Relaxed structures: amorphous SiO2/HfO2 with an oxide layer of 50% P and 50% Sc

Each slab has the added oxide between SiO2 below and HfO2 above. Learned potentials melted, quenched and relaxed it. DFT then relaxed only its middle, for up to 12 steps.

A slab (Hf24O112P4Sc4Si24), relaxed in r2SCAN:
168
Lattice="10.5 0 0 0 10.5 0 0 0 29" pbc="T T F"
O 4.976 3.59 5.031
O 7.311 4.863 5.082
O 5.118 6.359 5.091
O 6.064 8.851 5.143
O 5.819 0.955 5.232
O 8.697 2.614 5.337
O 8.28 0.032 5.363
O 0.345 1.408 5.409
O 3.318 1.573 5.509
Si 5.746 4.946 5.547
O 3.46 8.271 5.746
Si 4.845 2.131 5.783
O 9.864 5.05 5.84
Si 5.002 7.804 5.821
Si 6.719 10.214 5.768
Si 9.296 1.217 5.913
Si 8.514 4.124 5.894
Si 1.825 1.175 6.087
O 1.703 10.051 6.092
O 1.164 7.209 6.298
Si 2.095 8.552 6.573
Si 0.31 5.913 6.872
O 5.679 4.941 7.18
O 5.481 2.404 7.293
O 1.847 2.175 7.375
O 7.958 3.794 7.391
O 5.318 7.782 7.421
O 6.62 9.999 7.405
O 9.252 0.925 7.542
O 1.253 4.799 7.604
Si 6.4 3.652 7.864
O 9.771 6.56 7.897
O 2.117 8.838 8.171
Si 1.799 3.466 8.353
Si 5.643 9.071 8.354
O 8.858 8.914 8.571
O 4.357 10.012 8.672
Si 9.001 0.026 8.863
O 3.305 3.733 8.855
Si 9.585 7.566 9.133
Si 3.001 9.498 9.324
O 5.878 3.761 9.422
O 7.782 0.696 9.708
O 0.879 3.223 9.707
O 6.279 8.448 9.675
O 10.273 0.102 9.868
O 0.484 7.618 9.935
O 2.315 0.275 9.989
Si 4.353 3.734 10.104
O 8.512 7.009 10.184
O 3.051 8.309 10.428
Si 7.03 7.408 10.633
Si 0.995 0.15 10.91
O 9.226 2.448 11.018
O 3.852 5.05 11.02
O 6.398 5.995 11.038
O 4.17 2.504 11.112
Si 1.591 7.93 11.067
Si 7.998 1.402 11.181
Si 0.277 2.817 11.156
O 0.965 1.481 11.802
O 6.847 2.291 11.783
O 1.067 9.292 11.81
O 1.86 6.65 11.982
O 6.968 8.173 12.082
O 8.197 0.078 12.193
O 0.459 3.948 12.314
Si 3.225 5.808 12.307
Sc 5.199 1.964 12.656
Si 6.955 9.679 12.754
O 5.593 10.474 12.803
Hf 6.158 5.96 12.961
O 4.35 6.744 12.993
O 5.526 4.153 13.456
O 2.659 4.789 13.477
Si 1.144 4.28 13.727
O 7.732 6.091 14.202
O 7.322 9.042 14.264
O 3.871 2.226 14.533
O 1.398 2.865 14.644
O 0.251 5.274 14.633
O 6.566 2.226 14.902
O 8.967 3.329 14.918
Sc 5.18 3.797 15.294
P 2.632 2.365 15.417
Hf 8.966 5.345 15.471
O 4.832 5.849 15.632
P 7.762 2.768 15.686
O 5.319 8.332 15.686
P 6.835 8.918 15.694
O 2.293 1.081 16.179
O 2.952 7.607 16.214
O 7.176 4.156 16.295
P 4.403 7.149 16.256
O 6.837 10.316 16.253
O 7.689 7.886 16.411
O 3.058 3.473 16.452
O 8.255 1.97 16.891
O 9.349 5.633 17.508
O 4.548 7.031 17.817
O 0.937 9.165 18.027
Hf 1.887 0.532 18.115
O 0.746 2.362 18.064
O 6.005 2.361 18.098
Hf 7.21 0.538 18.185
O 1.578 5.772 18.177
O 6.181 9.222 18.321
Hf 2.208 3.835 18.367
O 6.71 5.771 18.434
Hf 2.439 7.692 18.37
Sc 7.485 3.945 18.46
Sc 7.569 7.669 18.459
O 8.661 9.636 18.589
O 3.333 9.673 18.617
O 3.124 1.908 18.985
O 3.913 4.324 19.249
O 8.381 1.632 19.432
Hf 10.281 5.785 19.357
Hf 4.916 2.451 19.705
O 9.087 4.155 19.673
Hf 5.146 5.895 19.667
O 9.105 7.361 19.696
Hf 10.207 9.117 19.668
Hf 10.103 2.386 19.756
Hf 4.905 9.144 19.757
O 0.758 0.503 20.017
O 3.687 7.426 19.981
O 5.851 0.572 20.077
O 1.09 4.025 20.125
O 1.062 7.541 20.066
O 6.229 4.017 20.212
O 6.282 7.588 20.233
O 5.061 2.302 21.825
O 10.312 2.298 21.824
O 5.063 5.795 21.819
O 10.311 5.8 21.819
O 5.061 9.312 21.817
O 10.309 9.31 21.815
O 2.336 2.3 22.023
O 7.587 2.297 22.013
O 2.333 5.797 22.016
O 7.585 5.793 22.02
O 2.334 9.302 22.013
O 7.583 9.297 22.017
Hf 6.468 0.547 22.305
Hf 1.218 0.55 22.308
Hf 1.22 4.047 22.311
Hf 6.468 4.044 22.31
Hf 6.474 7.545 22.306
Hf 1.221 7.55 22.303
Hf 3.804 2.299 23.41
Hf 9.051 2.295 23.406
Hf 3.806 5.797 23.402
Hf 9.056 5.794 23.405
Hf 3.805 9.302 23.4
Hf 9.056 9.299 23.402
O 2.652 0.547 23.834
O 7.901 0.547 23.831
O 10.343 0.547 23.78
O 5.094 0.55 23.779
O 5.096 4.049 23.783
O 7.904 4.043 23.835
O 10.344 4.049 23.779
O 2.655 4.051 23.837
O 2.659 7.55 23.825
O 7.909 7.545 23.831
O 5.098 7.551 23.772
O 10.348 7.551 23.772

A slab (Hf24O112P4Sc4Si24), relaxed in r2SCAN:
168
Lattice="10.5 0 0 0 10.5 0 0 0 31" pbc="T T F"
O 4.485 0.013 5.492
O 4.401 7.62 5.555
O 4.502 2.638 6.039
O 2.312 8.982 6.132
Si 3.951 9.093 6.091
O 3.802 5.15 6.234
Si 5.057 1.201 6.489
O 6.688 1.162 6.654
Si 4.222 6.594 6.836
O 2.048 3.235 6.867
Si 3.596 3.694 6.883
O 0.42 6.954 7.269
Si 1.615 8.083 7.342
O 8.996 0.065 7.541
O 10.227 4.294 7.492
O 5.656 6.439 7.578
O 4.698 9.013 7.555
O 8.428 6.353 7.768
O 2.917 7.122 7.75
Si 7.608 0.792 7.97
O 4.47 0.941 8.007
Si 0.862 3.185 7.967
Si 9.959 5.845 8.008
O 0.477 1.61 8.15
O 0.916 9.347 8.143
Si 10.395 0.1 8.404
O 4.059 3.789 8.43
Si 6.963 6.134 8.47
Si 5.059 10.08 8.703
O 8.03 2.126 8.842
O 6.933 4.547 8.761
O 6.671 10.283 8.869
O 1.39 3.783 9.394
O 7.067 7.37 9.534
O 10.202 5.792 9.593
Si 7.241 3.271 9.704
Si 4.504 3.986 9.961
O 10.063 10.419 9.991
O 4.289 9.912 10.118
O 5.706 2.898 10.251
O 5.012 5.521 10.278
O 2.513 1.395 10.428
Si 1.949 2.919 10.675
O 3.312 3.737 11.033
Si 7.619 7.928 10.956
O 7.989 3.595 11.059
Si 10.311 6.312 11.095
Si 3.375 0.24 11.192
O 1.328 6.842 11.292
O 9.075 7.326 11.271
O 7.955 9.494 11.259
Si 9.407 10.222 11.459
O 0.752 2.845 11.746
Si 5.213 6.302 11.693
O 6.355 7.436 11.849
O 2.367 9.764 11.962
O 9.172 1.209 12.079
O 3.825 6.908 12.158
O 4.301 0.908 12.347
O 10.093 5.291 12.304
O 10.396 9.495 12.543
O 5.866 5.03 12.604
Si 2.289 6.615 12.609
Sc 7.066 3.024 12.708
Si 10.167 2.265 12.804
O 6.546 1.231 13.202
Si 1.389 9.348 13.181
O 9.02 3.337 13.41
O 2.196 5.229 13.357
O 1.804 7.828 13.61
P 5.18 0.667 13.657
Si 9.437 4.93 13.715
O 7.998 5.747 13.775
P 6.489 5.422 14.048
O 5.239 9.703 14.008
O 0.43 1.802 14.088
O 5.782 6.664 14.428
O 1.682 10.068 14.622
O 4.596 1.599 14.712
O 6.461 4.057 14.699
O 10.314 5.021 14.998
Sc 1.805 4.676 15.193
Sc 6.017 8.426 15.605
O 8.129 8.525 15.724
O 2.217 2.768 15.827
O 3.771 4.824 15.768
Hf 1.026 1.173 15.89
O 9.682 0.087 15.968
O 0.11 8.305 16.006
Sc 4.188 2.896 16.212
O 4.007 8.058 16.283
Hf 2.116 8.756 16.331
P 9.37 9.127 16.344
O 1.933 6.497 16.433
O 6.234 10.263 16.423
O 2.505 0.194 16.892
O 6.108 6.699 16.918
Hf 4.128 6.222 17.175
P 6.495 0.605 17.624
O 5.547 1.813 17.619
O 7.904 1.222 17.716
O 0.901 4.36 17.696
O 5.181 4.364 17.705
Si 1.155 5.954 17.761
O 9.212 9.172 17.944
O 8.557 4.156 18.014
O 0.499 1.236 18.113
Hf 7.048 5.335 18.086
O 10.274 6.618 18.173
O 1.722 8.85 18.334
O 3.294 2.192 18.685
O 2.377 6.128 18.829
O 6.37 10.227 18.891
Hf 2.301 0.572 19.05
Hf 9.327 0.636 18.964
Hf 10.106 4.081 19.236
O 4.522 7.046 19.218
Hf 5.007 3.09 19.322
O 7.535 6.946 19.29
Hf 9.463 7.735 19.631
O 3.686 9.656 19.714
O 6.273 4.764 19.883
Hf 2.641 7.877 19.927
O 9.39 2.332 20.161
O 9.662 5.591 20.433
O 9.291 9.795 20.436
O 6.042 1.833 20.499
Hf 5.914 6.695 20.515
Hf 5.434 10.29 20.676
O 1.085 3.725 20.813
O 0.721 7.929 20.755
O 1.229 0.829 20.993
O 4.038 3.524 20.965
O 6.262 8.534 21.357
O 3.862 0.85 21.47
O 8.852 7.602 21.652
O 3.33 7.7 21.832
Hf 10.487 2.345 21.915
Hf 2.577 4.104 22.206
Hf 5.287 2.394 22.437
Hf 10.101 5.966 22.412
Hf 9.999 9.326 22.404
O 6.029 6.142 22.456
O 6.174 0.342 22.578
O 1.629 5.712 22.723
Hf 2.532 0.621 22.958
O 9.722 4.046 23.004
Hf 7.395 7.665 23.039
O 9.681 0.878 23.101
O 1.78 2.55 23.13
O 4.414 4.173 23.232
O 7.202 2.753 23.296
O 1.247 9.677 23.262
O 0.16 7.587 23.509
Hf 2.252 7.745 23.513
O 8.458 6.087 23.745
O 8.337 9.344 23.657
O 4.249 1.364 23.782
Hf 7.97 1.002 24.216
O 3.369 9.478 24.213
Hf 5.288 9.929 24.195
Hf 5.056 5.887 24.255
Hf 8.095 4.129 24.43
O 5.854 7.957 24.366
O 3.302 6.618 24.757
O 6.44 4.888 25.229
O 8.693 2.474 25.335
O 6.528 0.31 25.386

A slab (Hf24O112P4Sc4Si24), relaxed in r2SCAN:
168
Lattice="10.5 0 0 0 10.5 0 0 0 30" pbc="T T F"
O 0.985 2.749 5.428
O 1.237 5.369 5.554
O 4.037 5.784 5.625
O 2.121 0.061 5.801
O 10.129 0.573 5.802
O 2.299 7.861 5.779
O 9.185 4.072 6.01
Si 1.067 1.28 6.137
Si 0.334 4.105 6.125
O 6.572 4.59 6.113
Si 2.515 6.272 6.102
O 8.583 8.67 6.107
O 7.373 2.01 6.189
O 6.233 7.219 6.173
Si 5.492 5.781 6.439
Si 7.741 3.559 6.641
O 6.373 9.893 6.646
Si 1.964 9.177 6.676
Si 9.562 9.841 6.715
Si 7.108 8.425 6.806
Si 7.122 0.737 7.205
O 0.416 9.106 7.227
O 8.574 0.166 7.732
O 1.441 1.63 7.706
O 0.587 4.054 7.725
O 2.531 6.176 7.72
O 5.068 5.57 8
O 2.905 9.26 8.003
O 7.752 3.458 8.297
O 3.155 3.699 8.27
Si 1.657 3.068 8.442
O 7.347 8.009 8.365
O 6.284 1.317 8.461
Si 3.575 5.255 8.554
Si 7.142 2.389 9.431
O 9.047 6.406 9.489
Si 8.303 7.853 9.612
Si 2.83 9.17 9.634
O 9.459 8.959 9.728
O 1.486 2.938 9.994
O 3.36 5.606 10.101
O 1.463 8.519 10.151
O 2.899 0.151 10.305
O 8.337 1.759 10.338
O 3.993 8.195 10.276
O 6.032 2.993 10.499
O 5.757 6.208 10.744
O 0.145 4.705 10.779
Si 9.617 5.889 10.927
Si 4.221 6.71 10.901
Si 0.055 8.664 10.913
O 7.543 7.925 11.067
Si 0.793 3.32 11.404
O 3.646 2.32 11.519
Si 2.587 1.079 11.596
O 10.339 7.193 11.616
O 8.255 5.492 11.744
Si 7.015 6.536 11.725
O 1.031 1.631 11.79
Si 5.135 2.846 11.839
Sc 9.303 0.964 11.866
O 10.366 9.845 11.953
O 3.862 6.493 12.488
O 9.88 3.228 12.588
O 5.122 4.191 12.73
O 7.646 0.13 12.816
O 1.63 3.881 12.788
O 5.753 1.724 12.879
O 2.879 0.274 12.961
O 6.38 6.518 13.215
Si 4.987 5.678 13.381
P 6.363 0.459 13.527
O 5.267 9.826 13.457
P 0.332 3.903 13.692
Si 3.652 9.809 13.974
O 0.15 5.324 14.137
O 2.913 8.427 14.154
Sc 1.486 7.058 14.554
O 0.286 2.869 14.807
O 4.661 5.6 14.937
O 10.4 8.258 14.906
O 6.614 0.746 14.999
O 3.782 0.096 15.426
O 10.092 0.126 15.86
O 2.42 6.275 16.056
P 10.183 9.118 16.136
Si 3.994 6.085 16.346
Hf 10.461 2.042 16.59
P 3.45 0.848 16.736
O 2.05 1.401 16.716
Sc 6.742 1.14 16.92
O 4.617 1.854 16.948
O 4.668 7.492 16.878
O 8.884 8.713 16.88
O 8.419 2.296 17.018
O 0.964 8.888 17.006
O 0.717 3.708 17.358
O 4.345 4.887 17.437
O 3.567 10.306 17.891
O 6.636 9.971 18.156
Hf 4.894 8.682 18.418
O 10.218 1.866 18.805
O 6.439 2.06 18.794
Hf 4.896 3.564 18.793
O 10.062 7.296 18.874
O 6.537 7.497 18.92
Hf 8.308 8.631 18.855
Sc 8.304 3.117 18.964
O 3.082 7.799 19.011
Hf 1.171 8.627 18.973
O 9.991 9.79 19.019
O 3.071 2.605 19.138
Hf 1.122 3.409 19.2
O 6.841 4.539 19.24
O 9.714 4.323 19.776
O 1.603 5.164 20.015
O 4.544 4.989 20.199
O 4.757 10.14 20.18
O 1.603 10.206 20.196
Hf 6.482 0.718 20.366
Hf 10.055 0.698 20.411
Hf 3.176 0.97 20.392
Hf 6.427 6.132 20.379
Hf 10.181 6.1 20.429
Hf 3.126 6.401 20.46
O 8.065 9.948 20.459
O 8.329 2.019 20.783
O 8.309 7.036 20.805
O 1.233 2.107 20.927
O 4.901 2.131 20.918
O 4.875 7.405 20.942
O 1.269 7.482 20.906
O 3.063 0.927 22.534
O 6.572 0.93 22.532
O 10.073 0.93 22.528
O 3.061 6.179 22.536
O 6.57 6.184 22.532
O 10.067 6.183 22.539
O 3.065 3.451 22.734
O 6.568 3.455 22.724
O 10.066 3.457 22.726
O 3.075 8.704 22.731
O 6.575 8.707 22.723
O 10.078 8.705 22.731
Hf 1.314 2.337 23.017
Hf 4.818 2.339 23.02
Hf 8.319 2.339 23.013
Hf 1.324 7.587 23.024
Hf 4.824 7.59 23.018
Hf 8.324 7.59 23.019
Hf 3.066 4.922 24.119
Hf 6.569 4.924 24.113
Hf 10.067 4.923 24.119
Hf 3.076 10.173 24.12
Hf 6.577 10.172 24.114
Hf 10.077 10.175 24.115
O 1.319 0.962 24.489
O 4.821 0.964 24.488
O 8.328 0.964 24.483
O 1.312 3.771 24.546
O 4.82 3.775 24.544
O 8.316 3.773 24.542
O 1.318 6.212 24.496
O 4.817 6.214 24.486
O 8.315 6.216 24.491
O 4.83 9.023 24.546
O 8.324 9.023 24.544
O 1.329 9.02 24.552

A slab (Hf24O112P4Sc4Si24), relaxed in r2SCAN:
168
Lattice="10.5 0 0 0 10.5 0 0 0 30" pbc="T T F"
O 5.09 1.649 5.492
O 2.459 2.173 5.508
O 3.092 10.142 5.475
O 7.808 2.2 5.757
O 2.63 7.328 5.782
Si 3.602 1.123 5.978
O 6.095 4.151 6.019
O 10.441 2.784 6.072
O 9.418 0.23 6.236
Si 6.279 2.517 6.209
O 2.141 4.635 6.165
O 0.182 6.115 6.228
Si 3.26 8.761 6.325
Si 1.507 3.139 6.404
Si 9.194 1.832 6.534
O 4.846 8.746 6.549
Si 1.749 6.162 6.558
O 8.343 5.433 6.665
O 9.32 8.074 6.792
Si 6.777 5.261 7.009
O 6.265 6.781 6.964
O 7.219 9.412 7.087
Si 9.443 6.507 7.164
Si 8.832 9.543 7.188
Si 6.088 8.315 7.455
O 3.617 1.126 7.608
O 6.202 2.205 7.808
O 2.619 8.9 7.803
O 1.699 2.822 7.999
O 8.988 1.961 8.159
O 1.749 6.509 8.165
O 6.53 4.688 8.509
Si 3.077 2.262 8.636
O 4.138 3.494 8.736
O 9.324 9.931 8.687
O 9.465 6.393 8.795
Si 5.746 3.326 8.886
Si 2.61 7.685 8.877
O 5.972 8.357 9.087
O 3.969 6.852 9.191
Si 9.417 0.939 9.311
O 0.343 1.352 9.869
O 1.945 8.457 10.035
O 2.802 1.551 10.107
Si 5.078 7.54 10.15
O 6.092 2.496 10.302
Si 9.175 7.064 10.314
O 8.429 1.199 10.516
O 8.262 8.429 10.518
O 5.784 6.316 10.912
Si 1.467 1.133 10.988
Si 7.029 1.468 11.209
O 8.373 5.921 11.166
O 10.476 7.482 11.208
O 4.461 8.601 11.212
Si 1.178 8.537 11.41
O 1.094 10.148 11.587
O 6.686 10.401 11.67
Si 7.739 9.11 11.942
Si 7.001 6.258 11.977
O 1.399 2.078 12.31
O 7.366 2.396 12.512
O 2.218 7.995 12.512
O 7.08 7.749 12.647
Si 3.684 8.721 12.628
O 8.897 9.597 12.941
O 6.669 5.01 12.98
O 3.553 10.107 13.393
Si 6.725 3.483 13.476
O 4.566 7.741 13.638
O 5.255 2.814 13.818
Si 1.329 2.065 13.933
O 2.972 2.247 14.447
O 1.004 0.562 14.53
O 0.568 3.253 14.619
Sc 9.455 10.018 14.75
O 7.531 3.558 14.91
O 8.913 1.471 14.955
P 4.361 2.525 15.071
P 4.132 7.76 15.117
O 2.612 7.956 15.133
Sc 2.828 10.441 15.249
O 4.512 6.404 15.627
O 4.661 1.135 15.697
P 8.237 2.476 15.815
O 9.951 8.404 15.895
O 4.738 8.971 15.868
O 7.701 9.67 15.895
O 4.576 3.69 15.996
O 0.489 5.727 16.257
Sc 0.617 3.806 16.548
O 7.269 6.253 16.518
Hf 1.119 7.48 16.551
O 7.097 1.835 16.663
Hf 6.123 10.328 16.822
O 9.053 3.205 16.871
Hf 5.644 5.385 16.907
Sc 8.227 7.887 17.015
O 2.127 9.584 16.955
O 2.116 2.437 17.08
O 2.676 6.559 17.676
O 6.657 8.852 18.104
O 5.047 6.736 18.367
O 5.75 0.973 18.514
O 5.823 4.12 18.474
O 0.481 8.032 18.475
O 0.765 3.942 18.676
O 0.592 0.674 18.826
Hf 7.256 2.595 18.756
P 3.559 6.798 18.878
Hf 1.872 9.557 18.88
Hf 1.959 2.289 18.976
O 8.437 7.133 19.069
O 8.402 1.155 19.265
O 3.112 0.47 19.505
O 3.32 8.164 19.501
O 8.375 3.97 19.643
O 3.408 5.657 19.894
O 3.651 2.857 20.023
Hf 6.793 8.027 19.951
Hf 9.991 7.753 20.213
Hf 4.858 0.919 20.283
Hf 10.151 4.219 20.266
Hf 4.965 4.413 20.317
Hf 9.797 0.489 20.37
O 8.576 9.229 20.497
O 6.134 2.576 20.688
O 0.715 9.418 20.735
O 0.498 2.409 20.777
O 0.378 6.031 20.762
O 6.139 6.129 20.777
O 5.859 9.65 20.757
O 4.737 0.787 22.438
O 9.988 0.792 22.426
O 4.733 4.282 22.44
O 9.983 4.287 22.427
O 4.734 7.778 22.44
O 9.985 7.789 22.428
O 2.017 0.786 22.622
O 7.265 0.784 22.632
O 2.013 4.291 22.624
O 7.26 4.282 22.64
O 2.014 7.789 22.624
O 7.263 7.784 22.635
Hf 0.899 2.538 22.906
Hf 6.148 2.532 22.927
Hf 0.898 6.039 22.908
Hf 6.148 6.033 22.926
Hf 0.9 9.539 22.908
Hf 6.152 9.534 22.922
Hf 3.483 0.785 24.019
Hf 8.74 0.785 24.017
Hf 3.482 4.286 24.021
Hf 8.74 4.283 24.019
Hf 3.482 7.785 24.021
Hf 8.738 7.785 24.018
O 2.336 2.537 24.435
O 4.778 2.532 24.399
O 10.036 2.538 24.384
O 2.336 6.039 24.44
O 4.779 6.03 24.399
O 7.594 6.036 24.448
O 10.034 6.036 24.385
O 2.335 9.537 24.443
O 4.778 9.534 24.389
O 7.592 9.536 24.448
O 10.034 9.54 24.383
O 7.593 2.532 24.452

A slab (Hf24O112P4Sc4Si24), relaxed in r2SCAN:
168
Lattice="10.5 0 0 0 10.5 0 0 0 30" pbc="T T F"
O 4.387 8.602 5.443
O 2.157 7.042 5.583
O 7.006 9.18 5.609
O 1.742 9.541 5.662
O 4.971 0.527 5.854
O 9.665 8.575 5.871
Si 2.89 8.423 6.019
Si 5.517 9.542 6.16
O 5.868 2.868 6.298
O 2.182 4.626 6.323
O 10.315 5.756 6.263
O 10.125 0.453 6.391
O 7.888 6.806 6.367
Si 8.16 8.385 6.442
O 8.047 4.34 6.468
Si 0.329 9.527 6.481
O 3.144 2.26 6.606
Si 1.388 6 6.561
Si 4.702 1.822 6.765
O 0.4 2.81 6.782
Si 8.85 5.644 6.932
Si 1.938 3.24 7.086
Si 7.188 3.207 7.19
O 8.286 2.009 7.345
Si 9.874 1.693 7.363
O 3.113 8.473 7.636
O 5.635 9.435 7.773
O 8.072 8.752 8.036
O 0.643 9.047 8.019
O 1.496 6.551 8.092
O 4.987 1.571 8.357
O 8.966 5.626 8.555
Si 1.843 8.073 8.56
O 1.97 3.516 8.671
O 6.578 3.609 8.659
O 10.328 1.296 8.848
Si 6.776 9.222 8.9
Si 5.531 2.66 9.445
O 7.275 0.045 9.666
O 4.198 3.399 9.936
Si 2.668 2.938 9.987
Si 9.233 5.957 10.119
O 2.3 8.102 10.065
O 6.149 8.237 10.062
O 2.112 1.41 10.176
Si 0.487 1.098 10.311
O 9.893 7.435 10.469
O 10.259 4.795 10.606
O 6.165 2.086 10.784
O 0.172 10.088 10.785
O 7.872 5.662 11.022
Si 6.885 0.677 11.122
O 2.158 3.727 11.289
O 10.477 2.235 11.383
Si 10.375 8.659 11.502
Si 2.58 7.671 11.591
Si 5.632 8.593 11.589
O 2.445 6.072 11.813
O 5.735 10.194 11.751
Si 10.334 3.773 11.851
O 4.099 8.119 11.915
O 8.139 0.951 12.018
O 1.263 8.293 12.315
P 2.316 4.683 12.525
O 8.867 3.835 12.641
Si 7.929 5.2 12.592
O 9.176 8.841 12.558
O 6.643 7.902 12.658
O 0.813 4.483 12.992
O 6.57 4.798 13.414
O 8.67 6.408 13.358
Si 8.108 7.933 13.354
O 3.348 4.39 13.493
Sc 8.41 1.841 13.738
O 7.184 0.658 14.659
O 10.139 1.667 14.659
O 7.981 8.455 14.856
P 6.519 4.478 15.001
O 7.217 3.111 15.112
O 5.119 4.404 15.6
O 7.196 5.588 15.777
O 9.79 9.666 16.11
P 8.455 8.892 16.268
Hf 10.434 1.026 16.423
Hf 6.873 1.247 16.424
O 3.524 9.79 16.54
O 1.968 1.476 16.759
O 4.792 7.658 16.809
O 7.395 9.823 16.831
O 4.838 1.578 16.93
Si 3.402 0.83 17.125
O 8.715 1.886 17.059
Sc 5.539 5.741 17.139
O 2.199 7.691 17.055
O 8.621 7.665 17.106
P 3.523 8.377 17.232
O 4.156 5.807 18.632
O 0.017 0.943 18.707
O 3.327 0.745 18.759
O 6.857 0.982 18.787
O 6.842 3.45 18.843
O 6.852 6.151 18.753
O 3.623 8.624 18.795
O 10.312 6.205 18.85
O 3.396 3.262 19
O 10.448 3.422 18.966
Sc 1.378 7.423 19.018
O 10.337 8.74 18.956
Hf 8.671 2.212 19.16
Hf 8.648 7.451 19.196
O 6.905 8.655 19.16
Hf 1.626 2.228 19.325
Hf 5.191 2.201 19.257
Sc 5.315 7.395 19.502
Hf 6.931 4.846 20.427
Hf 3.529 4.86 20.363
Hf 10.444 4.893 20.389
O 1.818 5.946 20.354
Hf 6.917 10.12 20.445
Hf 10.428 10.074 20.416
O 8.697 0.754 20.546
Hf 3.387 9.999 20.499
O 5.102 0.757 20.629
O 1.691 0.775 20.699
O 8.62 5.995 20.667
O 8.634 3.473 20.827
O 1.723 8.727 20.796
O 5.215 3.449 20.866
O 1.647 3.489 20.907
O 5.241 5.984 20.904
O 8.718 8.753 20.915
O 5.072 8.787 20.96
O 3.424 4.638 22.563
O 6.926 4.635 22.562
O 10.424 4.637 22.561
O 3.431 9.883 22.558
O 6.925 9.887 22.56
O 10.432 9.888 22.557
O 3.427 2.11 22.748
O 6.922 2.109 22.753
O 10.425 2.112 22.755
O 3.425 7.358 22.759
O 6.929 7.357 22.75
O 10.421 7.361 22.756
Hf 1.675 3.227 23.041
Hf 5.174 3.229 23.043
Hf 8.673 3.227 23.044
Hf 1.674 8.474 23.041
Hf 5.178 8.475 23.042
Hf 8.674 8.477 23.041
Hf 3.427 0.639 24.14
Hf 6.924 0.641 24.144
Hf 10.426 0.639 24.142
Hf 3.422 5.889 24.148
Hf 6.925 5.891 24.145
Hf 10.42 5.889 24.147
O 1.672 4.593 24.517
O 5.172 4.597 24.518
O 8.672 4.597 24.517
O 1.679 9.844 24.512
O 5.178 9.846 24.515
O 8.679 9.85 24.509
O 1.679 1.785 24.565
O 5.173 1.79 24.571
O 8.673 1.79 24.57
O 1.669 7.036 24.571
O 5.178 7.038 24.569
O 8.671 7.041 24.576
